Relaxed structures from a DFT study of O at the Σ5 (001) twist grain boundary in bcc Mo

They can include metastable forms and reference structures, such as a clean host or a free molecule. Learned potentials proposed many of the starting structures, and made any amorphous part.

A slab (Mo164O), relaxed in r2SCAN with the first 32 atoms held:
165
Lattice="9.9636 0 0 0 9.9636 0 0 0 38.3" pbc="T T F"
Mo 6.091 0.108 15.738
Mo 8.925 0.887 15.743
Mo 5.013 2.987 15.703
Mo 1.109 5.09 15.738
Mo 3.943 5.869 15.743
Mo 0.031 7.969 15.703
Mo 1.841 2.189 15.95
Mo 8.189 3.787 15.952
Mo 6.823 7.171 15.95
Mo 3.207 8.769 15.952
Mo 3.747 1.057 17.239
Mo 6.282 4.921 17.241
Mo 8.729 6.039 17.239
Mo 1.3 9.903 17.241
Mo 6.525 2.136 17.725
Mo 3.495 3.86 17.706
Mo 1.543 7.118 17.725
Mo 8.477 8.842 17.706
Mo 9.441 1.721 18.032
Mo 0.591 4.265 18.031
Mo 4.458 6.703 18.032
Mo 5.572 9.247 18.031
Mo 1.653 2.368 19.405
Mo 8.374 3.621 19.4
Mo 6.635 7.35 19.405
Mo 3.392 8.603 19.4
Mo 7.506 0.505 19.589
Mo 4.61 1.551 19.585
Mo 5.417 4.436 19.588
Mo 2.524 5.487 19.589
Mo 9.592 6.533 19.585
Mo 0.435 9.418 19.588
O 3.086 9.248 4.478
Mo 3.007 8.946 6.156
Mo 8.882 0.95 6.537
Mo 2.089 2.082 6.542
Mo 8.157 4.158 6.497
Mo 0.878 4.774 6.499
Mo 4.004 6.253 6.51
Mo 6.942 6.725 6.514
Mo 0.247 8.08 6.521
Mo 5.015 2.957 6.556
Mo 5.972 9.952 6.563
Mo 1.024 0.012 7.929
Mo 4.024 0.997 7.933
Mo 6.998 1.974 7.917
Mo 0.032 2.955 7.942
Mo 3.038 3.971 7.899
Mo 5.989 4.95 7.94
Mo 9.002 6.004 7.937
Mo 2.025 6.978 7.948
Mo 5.023 7.981 7.944
Mo 7.994 8.972 7.888
Mo 8.004 3.984 9.538
Mo 1.031 4.981 9.525
Mo 4.016 5.973 9.541
Mo 0.032 7.984 9.537
Mo 3.025 8.971 9.538
Mo 8.991 0.985 9.557
Mo 2.031 1.996 9.565
Mo 5.013 2.984 9.571
Mo 7.013 6.973 9.553
Mo 6.016 9.963 9.559
Mo 4.014 1 11.109
Mo 7.002 1.99 11.093
Mo 0.035 2.979 11.098
Mo 3.024 3.986 11.086
Mo 6.014 4.983 11.101
Mo 9.005 5.978 11.102
Mo 2.02 6.979 11.097
Mo 5.016 7.966 11.097
Mo 8.008 8.957 11.081
Mo 1.03 9.962 11.105
Mo 6.013 0.009 12.68
Mo 9.004 0.984 12.675
Mo 2.015 1.999 12.725
Mo 5.012 2.985 12.672
Mo 8.015 3.982 12.714
Mo 1.028 4.993 12.665
Mo 4.022 5.967 12.674
Mo 6.997 6.977 12.718
Mo 0.034 7.971 12.665
Mo 3.033 8.96 12.716
Mo 7.006 2.013 14.229
Mo 0.033 2.988 14.225
Mo 3.024 3.965 14.224
Mo 2.024 6.994 14.227
Mo 5.015 7.97 14.222
Mo 8.008 8.946 14.223
Mo 1.07 0.008 14.258
Mo 3.978 0.987 14.259
Mo 6.053 4.991 14.255
Mo 8.961 5.965 14.255
Mo 2.522 0.504 21.052
Mo 9.501 1.537 21.054
Mo 6.526 2.494 21.066
Mo 3.499 3.496 21.064
Mo 0.528 4.455 21.055
Mo 7.504 5.486 21.051
Mo 4.519 6.518 21.055
Mo 1.544 7.476 21.066
Mo 8.481 8.478 21.064
Mo 5.51 9.437 21.055
Mo 1.528 2.488 22.621
Mo 8.499 3.503 22.622
Mo 6.51 7.47 22.621
Mo 3.517 8.485 22.622
Mo 7.503 0.505 22.658
Mo 4.517 1.502 22.658
Mo 5.509 4.49 22.658
Mo 2.521 5.487 22.658
Mo 9.499 6.484 22.658
Mo 0.527 9.472 22.658
Mo 2.521 0.503 24.197
Mo 9.496 1.506 24.197
Mo 6.511 2.498 24.196
Mo 3.518 3.491 24.203
Mo 0.531 4.49 24.196
Mo 7.503 5.485 24.197
Mo 4.514 6.488 24.197
Mo 1.529 7.48 24.196
Mo 8.499 8.473 24.203
Mo 5.513 9.472 24.196
Mo 7.502 0.508 25.804
Mo 4.522 1.503 25.803
Mo 1.528 2.497 25.782
Mo 8.497 3.493 25.796
Mo 5.511 4.489 25.803
Mo 2.52 5.49 25.804
Mo 9.504 6.485 25.803
Mo 6.51 7.479 25.782
Mo 3.515 8.474 25.796
Mo 0.529 9.471 25.803
Mo 2.521 0.495 27.345
Mo 9.487 1.502 27.342
Mo 6.509 2.498 27.318
Mo 3.529 3.493 27.345
Mo 0.53 4.501 27.341
Mo 7.503 5.477 27.345
Mo 4.505 6.484 27.342
Mo 1.527 7.48 27.318
Mo 8.511 8.475 27.345
Mo 5.511 9.483 27.341
Mo 1.526 2.497 28.9
Mo 6.508 7.479 28.9
Mo 7.484 0.515 28.982
Mo 4.525 1.522 28.984
Mo 8.492 3.476 28.983
Mo 5.531 4.482 28.982
Mo 2.502 5.496 28.982
Mo 9.507 6.504 28.984
Mo 3.51 8.457 28.983
Mo 0.549 9.464 28.982
Mo 6.509 2.5 30.324
Mo 1.528 7.481 30.324
Mo 2.536 0.636 30.422
Mo 9.626 1.488 30.421
Mo 3.388 3.509 30.424
Mo 0.515 4.362 30.42
Mo 7.517 5.618 30.422
Mo 4.644 6.47 30.421
Mo 8.37 8.491 30.424
Mo 5.497 9.344 30.42
Mo 1.525 2.5 31.806
Mo 6.507 7.482 31.806
